Relaxed structures from a DFT study of the Σ25 (710)[001] symmetric tilt grain boundary in diamond-cubic Si

They can include metastable forms and reference structures, such as a clean host or a free molecule. Learned potentials proposed many of the starting structures, and made any amorphous part.

One form of the boundary (Si168), relaxed in r2SCAN:
168
Lattice="5.4442 0 0 0 19.2483 0 0 0 32.4873" pbc="T T T"
Si 1.606 1.172 0.07
Si 4.32 17.72 0.424
Si 3.088 8.164 0.45
Si 1.61 15.058 0.741
Si 0.318 5.437 0.886
Si 4.393 12.414 1.096
Si 2.945 2.716 1.259
Si 1.666 9.673 1.549
Si 0.198 0.068 1.582
Si 4.41 6.976 2.022
Si 2.942 16.582 1.954
Si 0.313 13.9 2.332
Si 1.616 4.249 2.448
Si 3.039 11.242 2.609
Si 4.319 1.635 2.796
Si 1.596 18.19 3.075
Si 0.362 8.487 3.158
Si 3.062 5.74 3.542
Si 4.328 15.399 3.469
Si 1.722 12.719 3.867
Si 0.194 3.192 4.032
Si 4.379 10.091 4.129
Si 2.881 0.542 4.276
Si 0.183 17.035 4.527
Si 1.717 7.211 4.687
Si 3.085 14.213 5.11
Si 4.307 4.727 5.298
Si 0.358 11.509 5.352
Si 1.561 2.087 5.569
Si 3.12 8.814 5.621
Si 4.305 18.64 5.689
Si 1.623 15.886 5.943
Si 0.355 6.23 6.425
Si 1.327 9.848 6.709
Si 4.647 13.056 6.66
Si 2.841 3.632 6.893
Si 0.098 0.906 6.987
Si 4.885 8.266 7.13
Si 2.859 17.483 7.053
Si 0.462 14.788 7.606
Si 4.12 2.291 8.338
Si 1.413 5.085 8.295
Si 4.096 16.102 8.407
Si 1.384 18.805 8.367
Si 2.535 10.261 8.645
Si 4.297 11.896 8.707
Si 3.745 8.323 9.221
Si 2.249 14.895 9.252
Si 2.644 0.999 9.707
Si 5.375 3.741 9.738
Si 5.305 17.585 9.7
Si 0.762 10.967 9.922
Si 2.493 6.47 10.053
Si 3.543 13.347 10.366
Si 5.091 9.195 10.926
Si 1.12 16.082 10.877
Si 1.209 2.258 11.109
Si 3.895 18.815 11.054
Si 3.911 4.951 11.29
Si 2.193 11.898 11.547
Si 1.126 7.579 11.814
Si 5.072 14.521 11.811
Si 2.535 17.296 12.258
Si 5.296 0.791 12.444
Si 3.693 10.309 12.483
Si 2.56 3.454 12.611
Si 5.181 6.073 12.984
Si 0.947 13.061 13.075
Si 3.816 15.715 13.378
Si 2.379 8.706 13.519
Si 1.13 18.486 13.686
Si 3.869 1.944 13.909
Si 5.037 11.452 14.074
Si 1.133 4.56 14.173
Si 2.397 14.213 14.51
Si 3.813 7.207 14.621
Si 5.221 16.907 14.832
Si 2.527 0.412 15.147
Si 1.035 9.898 15.099
Si 5.235 3.067 15.447
Si 3.734 12.638 15.62
Si 2.44 5.685 15.788
Si 1.087 15.371 16.038
Si 5.117 8.38 16.228
Si 3.838 18.076 16.313
Si 1.125 1.528 16.668
Si 2.356 11.084 16.694
Si 3.834 4.19 16.985
Si 5.126 13.812 17.13
Si 1.051 6.835 17.34
Si 2.499 16.532 17.503
Si 3.778 9.575 17.792
Si 5.246 19.18 17.826
Si 2.502 2.666 18.197
Si 1.035 12.272 18.265
Si 5.132 5.349 18.576
Si 3.828 14.999 18.692
Si 2.405 8.006 18.852
Si 1.125 17.613 19.04
Si 3.848 1.059 19.319
Si 5.082 10.761 19.402
Si 1.116 3.849 19.713
Si 2.382 13.508 19.785
Si 3.722 6.53 20.11
Si 5.25 16.057 20.275
Si 1.066 9.157 20.373
Si 2.563 18.706 20.52
Si 5.262 2.214 20.771
Si 3.727 12.037 20.931
Si 2.359 5.035 21.353
Si 1.137 14.521 21.542
Si 5.086 7.739 21.596
Si 3.883 17.161 21.813
Si 1.139 0.608 21.933
Si 2.324 10.434 21.864
Si 3.821 3.362 22.186
Si 5.089 13.018 22.668
Si 0.798 6.192 22.904
Si 4.117 9.401 22.953
Si 2.603 15.616 23.137
Si 5.346 18.342 23.23
Si 2.585 1.765 23.297
Si 0.559 10.982 23.374
Si 4.982 4.46 23.849
Si 4.032 14.163 24.538
Si 4.06 0.443 24.61
Si 1.324 16.958 24.581
Si 1.349 3.147 24.651
Si 2.909 8.988 24.888
Si 1.147 7.352 24.95
Si 3.195 4.353 25.496
Si 1.7 10.926 25.464
Si 0.139 1.664 25.943
Si 0.069 15.507 25.982
Si 2.801 18.25 25.951
Si 4.682 8.281 26.166
Si 2.951 12.779 26.296
Si 1.901 5.902 26.61
Si 4.324 3.166 27.121
Si 0.353 10.054 27.17
Si 1.549 0.433 27.298
Si 4.235 16.99 27.353
Si 1.533 14.297 27.534
Si 3.251 7.351 27.79
Si 0.372 4.728 28.054
Si 4.319 11.669 28.058
Si 2.909 1.952 28.502
Si 1.751 8.939 28.727
Si 0.148 18.457 28.688
Si 2.885 15.795 28.855
Si 0.263 13.175 29.228
Si 4.497 6.187 29.319
Si 1.629 3.533 29.621
Si 3.065 10.542 29.763
Si 4.314 0.762 29.929
Si 1.575 17.304 30.153
Si 0.407 7.797 30.317
Si 4.311 14.688 30.417
Si 3.047 5.036 30.754
Si 1.631 12.042 30.864
Si 0.223 2.342 31.076
Si 4.409 9.35 31.343
Si 2.917 18.837 31.391
Si 0.209 16.182 31.691
Si 1.71 6.61 31.864
Si 3.004 13.563 32.031
Si 4.357 3.877 32.282
Si 0.328 10.869 32.471

One form of the boundary (Si164), relaxed in r2SCAN:
164
Lattice="5.4442 0 0 0 19.2483 0 0 0 31.8256" pbc="T T T"
Si 5.333 9.518 0.018
Si 2.608 6.843 0.361
Si 3.951 16.44 0.392
Si 5.353 4.121 0.735
Si 1.241 13.832 0.755
Si 2.579 1.422 1.143
Si 3.995 11.114 1.141
Si 1.271 8.381 1.545
Si 5.319 17.97 1.554
Si 3.967 5.672 1.852
Si 2.63 15.325 1.978
Si 1.22 2.963 2.297
Si 5.34 12.68 2.298
Si 3.902 0.207 2.68
Si 2.612 9.968 2.666
Si 5.319 7.192 3.032
Si 1.277 16.869 3.15
Si 2.609 4.532 3.382
Si 4.005 14.19 3.538
Si 5.234 1.758 3.754
Si 1.298 11.568 3.813
Si 4.001 8.785 4.148
Si 2.625 18.391 4.383
Si 1.186 5.989 4.572
Si 5.42 15.689 4.722
Si 3.899 3.308 4.904
Si 2.638 13.072 5.099
Si 5.331 10.41 5.256
Si 1.149 0.751 5.372
Si 2.588 7.56 5.569
Si 4.087 17.192 5.917
Si 0.285 4.298 6.025
Si 2.043 2.717 6.308
Si 1.329 14.599 6.382
Si 1.268 9.182 6.632
Si 4.044 11.898 6.573
Si 5.389 18.844 7.008
Si 3.478 6.498 7.444
Si 2.806 16.085 7.6
Si 2.66 10.599 7.948
Si 5.412 13.364 7.915
Si 4.486 4.462 8.011
Si 5.308 7.939 7.994
Si 1.827 18.131 8.32
Si 3.715 0.49 8.498
Si 2.903 2.732 8.516
Si 1.635 6.761 8.926
Si 4.115 9.381 9.318
Si 1.373 12.021 9.298
Si 4.083 14.79 9.332
Si 0.301 5.118 9.854
Si 2.856 7.868 10.511
Si 0.999 17.889 10.47
Si 4.643 0.222 10.646
Si 1.656 3.399 10.647
Si 0.106 10.587 10.654
Si 2.788 13.281 10.711
Si 5.403 15.88 11.096
Si 4.292 6.224 11.394
Si 2.831 18.517 11.824
Si 0.24 1.93 11.92
Si 1.406 9.024 11.876
Si 4.115 11.768 12.048
Si 2.889 4.601 12.349
Si 1.409 14.393 12.289
Si 4.146 16.903 12.841
Si 0.119 7.401 12.96
Si 1.535 0.514 13.289
Si 2.833 10.186 13.285
Si 4.28 3.099 13.497
Si 0.092 12.866 13.548
Si 1.528 5.799 13.948
Si 2.753 15.439 13.971
Si 0.117 18.166 14.32
Si 4.166 8.58 14.431
Si 2.9 1.656 14.792
Si 1.431 11.311 14.76
Si 0.13 4.286 15.088
Si 4.172 13.955 15.117
Si 2.836 6.973 15.532
Si 1.47 16.662 15.521
Si 4.244 0.084 15.903
Si 0.112 9.73 15.931
Si 1.493 2.808 16.305
Si 2.836 12.405 16.274
Si 0.091 15.127 16.648
Si 4.203 5.416 16.668
Si 1.449 8.134 17.054
Si 2.866 17.827 17.056
Si 0.125 1.278 17.466
Si 4.174 10.867 17.458
Si 1.477 13.576 17.765
Si 2.814 3.923 17.891
Si 0.104 6.568 18.211
Si 4.224 16.285 18.21
Si 2.832 9.28 18.579
Si 1.543 19.042 18.592
Si 0.126 12.057 18.945
Si 4.167 2.38 19.063
Si 2.835 14.716 19.295
Si 1.439 5.059 19.451
Si 4.147 7.68 19.726
Si 0.21 17.49 19.667
Si 1.443 10.464 20.061
Si 2.82 0.858 20.296
Si 4.258 13.259 20.484
Si 0.024 3.56 20.634
Si 1.545 15.94 20.817
Si 2.806 6.176 21.012
Si 0.114 8.838 21.169
Si 4.296 18.498 21.285
Si 2.856 11.689 21.482
Si 1.358 2.057 21.829
Si 5.159 14.95 21.938
Si 3.401 16.531 22.221
Si 4.115 4.649 22.295
Si 1.4 7.35 22.485
Si 4.176 10.066 22.544
Si 0.055 0.404 22.921
Si 1.966 12.75 23.357
Si 2.639 3.163 23.513
Si 0.033 5.885 23.828
Si 2.784 8.649 23.86
Si 0.136 11.31 23.907
Si 0.958 14.786 23.924
Si 3.617 1.117 24.233
Si 2.542 16.516 24.429
Si 1.729 18.758 24.411
Si 3.809 12.487 24.838
Si 1.361 4.458 25.244
Si 4.072 7.227 25.211
Si 1.33 9.867 25.231
Si 5.143 14.131 25.767
Si 4.445 1.359 26.383
Si 2.588 11.38 26.424
Si 2.656 5.967 26.624
Si 5.339 8.662 26.566
Si 3.788 15.849 26.56
Si 0.802 19.027 26.559
Si 0.041 3.368 27.009
Si 1.152 13.024 27.307
Si 2.614 0.732 27.737
Si 4.038 10.224 27.788
Si 5.204 17.318 27.833
Si 1.329 7.48 27.961
Si 4.035 4.855 28.201
Si 2.555 14.648 28.261
Si 1.298 2.345 28.754
Si 5.325 11.847 28.873
Si 2.611 9.062 29.197
Si 3.91 18.735 29.202
Si 1.164 16.149 29.41
Si 5.353 6.382 29.461
Si 2.691 3.809 29.883
Si 3.916 13.45 29.861
Si 5.327 1.083 30.233
Si 1.278 10.668 30.343
Si 4.014 7.937 30.673
Si 2.544 17.593 30.705
Si 1.272 5.293 31.03
Si 5.314 14.962 31.001
Si 3.974 2.586 31.434
Si 2.608 12.275 31.445
Si 1.2 19.164 31.816

One form of the boundary (Si164), relaxed in r2SCAN:
164
Lattice="5.4442 0 0 0 19.2483 0 0 0 32.1002" pbc="T T T"
Si 4.75 2.159 0.374
Si 3.417 11.783 0.374
Si 0.633 9.12 0.769
Si 2.089 18.745 0.769
Si 3.348 6.421 1.148
Si 4.818 16.045 1.148
Si 0.627 3.727 1.519
Si 2.095 13.351 1.519
Si 3.429 1.008 1.955
Si 4.737 10.633 1.955
Si 1.966 7.949 2.318
Si 0.756 17.574 2.318
Si 4.717 5.269 2.679
Si 3.45 14.893 2.679
Si 2.023 2.586 3.035
Si 0.7 12.21 3.035
Si 3.332 9.471 3.468
Si 4.834 19.095 3.468
Si 0.625 6.764 3.897
Si 2.097 16.388 3.897
Si 3.33 4.158 4.201
Si 4.837 13.782 4.201
Si 0.688 1.456 4.594
Si 2.034 11.08 4.594
Si 4.605 8.23 5.009
Si 3.561 17.855 5.009
Si 1.984 5.619 5.505
Si 0.738 15.243 5.505
Si 4.707 3.055 5.71
Si 3.459 12.679 5.71
Si 2.185 0.213 5.928
Si 0.537 9.837 5.928
Si 3.316 7.139 6.746
Si 4.851 16.763 6.746
Si 3.391 1.784 7.143
Si 0.587 4.485 7.067
Si 4.776 11.409 7.143
Si 2.135 14.109 7.067
Si 1.805 8.804 7.543
Si 0.918 18.428 7.543
Si 5.242 1.042 8.38
Si 1.572 2.737 8.355
Si 4.772 6.055 8.418
Si 2.924 10.666 8.38
Si 1.15 12.361 8.355
Si 3.394 15.679 8.418
Si 0.376 8.03 9.286
Si 2.346 17.654 9.286
Si 3.897 9.452 10.097
Si 4.27 19.077 10.097
Si 2.378 3.27 10.48
Si 4.124 5 10.525
Si 0.344 12.894 10.48
Si 4.042 14.624 10.525
Si 2.054 8.229 11.024
Si 0.668 17.853 11.024
Si 3.276 1.344 11.551
Si 4.89 10.968 11.551
Si 0.543 4.023 11.758
Si 2.179 13.647 11.758
Si 3.279 6.567 12.125
Si 4.888 16.191 12.125
Si 0.8 9.406 12.64
Si 1.922 19.03 12.64
Si 4.76 2.417 12.995
Si 3.407 12.041 12.995
Si 1.893 5.144 13.369
Si 0.829 14.769 13.369
Si 4.745 7.808 13.621
Si 3.421 17.432 13.621
Si 0.621 0.895 14.207
Si 2.102 10.519 14.207
Si 3.33 3.595 14.473
Si 4.837 13.22 14.473
Si 0.61 6.324 14.914
Si 2.112 15.948 14.914
Si 3.457 8.953 15.269
Si 4.709 18.577 15.269
Si 2.008 2.054 15.68
Si 0.714 11.678 15.68
Si 4.695 4.748 16.029
Si 3.471 14.372 16.029
Si 2.028 7.466 16.425
Si 0.694 17.09 16.425
Si 3.355 0.504 16.819
Si 4.811 10.128 16.819
Si 0.626 3.203 17.198
Si 2.096 12.827 17.198
Si 3.349 5.898 17.569
Si 4.817 15.522 17.569
Si 0.707 8.616 18.005
Si 2.015 18.24 18.005
Si 4.688 1.675 18.368
Si 3.478 11.299 18.368
Si 1.995 4.355 18.729
Si 0.727 13.979 18.729
Si 4.745 7.038 19.085
Si 3.422 16.662 19.085
Si 0.61 0.153 19.518
Si 2.112 9.777 19.518
Si 3.347 2.86 19.948
Si 4.819 12.484 19.948
Si 0.608 5.466 20.251
Si 2.115 15.09 20.251
Si 3.411 8.168 20.644
Si 4.756 17.792 20.644
Si 1.883 1.394 21.059
Si 0.839 11.018 21.059
Si 4.706 4.005 21.555
Si 3.46 13.629 21.555
Si 1.985 6.569 21.76
Si 0.737 16.193 21.76
Si 4.907 9.411 21.978
Si 3.259 19.035 21.978
Si 0.594 2.485 22.796
Si 2.128 12.109 22.796
Si 3.31 5.139 23.117
Si 4.857 14.763 23.117
Si 0.669 7.84 23.193
Si 2.053 17.464 23.193
Si 4.527 0.82 23.593
Si 3.64 10.444 23.593
Si 4.294 6.887 24.405
Si 2.52 8.582 24.43
Si 3.872 16.511 24.405
Si 0.202 18.207 24.43
Si 2.05 3.569 24.468
Si 0.672 13.194 24.468
Si 3.098 1.594 25.336
Si 5.068 11.218 25.336
Si 1.175 0.172 26.147
Si 1.547 9.796 26.147
Si 5.1 6.354 26.53
Si 3.066 15.979 26.53
Si 1.402 4.624 26.575
Si 1.32 14.248 26.575
Si 4.776 1.395 27.074
Si 3.39 11.019 27.074
Si 0.554 8.28 27.601
Si 2.168 17.904 27.601
Si 3.265 5.601 27.808
Si 4.901 15.225 27.808
Si 0.557 3.058 28.175
Si 2.166 12.682 28.175
Si 3.522 0.218 28.69
Si 4.644 9.842 28.69
Si 2.038 7.207 29.045
Si 0.684 16.831 29.045
Si 4.615 4.48 29.419
Si 3.551 14.104 29.419
Si 2.023 1.816 29.671
Si 0.699 11.44 29.671
Si 3.343 8.729 30.257
Si 4.824 18.353 30.257
Si 0.608 6.029 30.523
Si 2.115 15.653 30.523
Si 3.332 3.3 30.964
Si 4.834 12.924 30.964
Si 0.735 0.671 31.319
Si 1.987 10.295 31.319
Si 4.73 7.571 31.731
Si 3.436 17.195 31.731
Si 1.973 4.876 32.079
Si 0.749 14.5 32.079

The cleaved cell (Si164), relaxed in r2SCAN:
164
Lattice="5.4442 0 0 0 19.2483 0 0 0 45.1002" pbc="T T F"
Si 3.743 9.164 7.201
Si 4.424 18.788 7.201
Si 5.196 7.41 7.496
Si 2.97 17.034 7.496
Si 2.668 3.409 7.782
Si 0.054 13.033 7.782
Si 4.404 5.22 8.087
Si 3.763 14.844 8.087
Si 1.916 8.125 8.321
Si 0.807 17.749 8.321
Si 3.498 1.281 8.606
Si 4.668 10.905 8.606
Si 0.759 4.031 9.105
Si 1.963 13.655 9.105
Si 3.254 6.645 9.61
Si 4.912 16.27 9.61
Si 0.667 9.453 9.848
Si 2.055 19.077 9.848
Si 4.856 2.399 10.204
Si 3.31 12.023 10.204
Si 1.966 5.123 10.802
Si 0.756 14.747 10.802
Si 4.717 7.89 11.01
Si 3.45 17.514 11.01
Si 0.703 0.895 11.449
Si 2.019 10.519 11.449
Si 3.425 3.552 11.773
Si 4.741 13.176 11.773
Si 0.597 6.341 12.248
Si 2.125 15.965 12.248
Si 3.391 9.005 12.609
Si 4.775 18.629 12.609
Si 2.055 2.048 12.971
Si 0.667 11.672 12.971
Si 4.72 4.74 13.356
Si 3.446 14.364 13.356
Si 2.01 7.476 13.759
Si 0.712 17.1 13.759
Si 3.393 0.526 14.148
Si 4.773 10.15 14.148
Si 0.671 3.206 14.505
Si 2.051 12.83 14.505
Si 3.349 5.899 14.881
Si 4.817 15.523 14.881
Si 0.678 8.627 15.327
Si 2.044 18.251 15.327
Si 4.715 1.7 15.693
Si 3.451 11.324 15.693
Si 2.008 4.363 16.055
Si 0.714 13.987 16.055
Si 4.735 7.042 16.406
Si 3.431 16.666 16.406
Si 0.63 0.166 16.835
Si 2.092 9.79 16.835
Si 3.368 2.878 17.274
Si 4.799 12.502 17.274
Si 0.609 5.475 17.569
Si 2.114 15.099 17.569
Si 3.397 8.179 17.959
Si 4.769 17.803 17.959
Si 1.898 1.408 18.378
Si 0.824 11.032 18.378
Si 4.716 4.021 18.884
Si 3.451 13.645 18.884
Si 1.981 6.58 19.082
Si 0.742 16.204 19.082
Si 4.895 9.423 19.296
Si 3.271 19.047 19.296
Si 0.605 2.498 20.118
Si 2.117 12.122 20.118
Si 3.313 5.154 20.439
Si 4.854 14.779 20.439
Si 0.662 7.854 20.511
Si 2.06 17.478 20.511
Si 4.536 0.832 20.913
Si 3.631 10.456 20.913
Si 4.292 6.904 21.726
Si 3.874 16.528 21.726
Si 2.059 3.581 21.791
Si 2.513 8.595 21.752
Si 0.663 13.205 21.791
Si 0.209 18.219 21.752
Si 3.106 1.605 22.658
Si 5.061 11.23 22.658
Si 1.18 0.184 23.471
Si 1.542 9.808 23.471
Si 5.107 6.37 23.848
Si 3.06 15.994 23.848
Si 1.411 4.638 23.895
Si 1.311 14.262 23.895
Si 4.783 1.405 24.398
Si 3.384 11.03 24.398
Si 0.554 8.292 24.929
Si 2.168 17.916 24.929
Si 3.275 5.618 25.126
Si 4.892 15.242 25.126
Si 0.567 3.07 25.494
Si 2.155 12.694 25.494
Si 3.528 0.227 26.016
Si 4.638 9.851 26.016
Si 2.045 7.219 26.368
Si 0.677 16.843 26.368
Si 4.63 4.497 26.733
Si 3.536 14.122 26.733
Si 2.033 1.829 26.994
Si 0.689 11.453 26.994
Si 3.344 8.736 27.589
Si 4.822 18.36 27.589
Si 0.628 6.035 27.851
Si 2.095 15.659 27.851
Si 3.352 3.319 28.273
Si 4.815 12.943 28.273
Si 0.743 0.681 28.642
Si 1.979 10.305 28.642
Si 4.745 7.572 29.055
Si 3.421 17.196 29.055
Si 2.005 4.883 29.41
Si 0.717 14.508 29.41
Si 4.768 2.186 29.783
Si 3.398 11.81 29.783
Si 0.632 9.128 30.198
Si 2.09 18.752 30.198
Si 3.389 6.416 30.589
Si 4.777 16.04 30.589
Si 0.673 3.721 30.951
Si 2.05 13.346 30.951
Si 3.446 1.039 31.353
Si 4.72 10.663 31.353
Si 2.002 7.961 31.729
Si 0.721 17.585 31.729
Si 4.78 5.255 32.119
Si 3.386 14.879 32.119
Si 2.056 2.576 32.488
Si 0.666 12.2 32.488
Si 3.319 9.537 32.867
Si 4.848 19.161 32.867
Si 0.703 6.765 33.312
Si 2.02 16.389 33.312
Si 3.428 4.099 33.641
Si 4.739 13.723 33.641
Si 0.733 1.467 34.092
Si 1.989 11.091 34.092
Si 4.689 8.321 34.306
Si 3.477 17.945 34.306
Si 2.135 5.605 34.883
Si 0.587 15.23 34.883
Si 4.78 3.034 35.245
Si 3.387 12.658 35.245
Si 2.192 0.223 35.494
Si 0.53 9.847 35.494
Si 3.48 7.229 35.999
Si 4.686 16.853 35.999
Si 0.78 4.485 36.485
Si 1.942 14.109 36.485
Si 3.532 1.707 36.775
Si 4.634 11.331 36.775
Si 1.68 8.42 37.017
Si 1.042 18.044 37.017
Si 5.391 6.607 37.318
Si 2.776 16.231 37.318
Si 0.254 0.991 37.597
Si 2.468 10.616 37.597
Si 1.708 2.749 37.899
Si 1.015 12.373 37.899
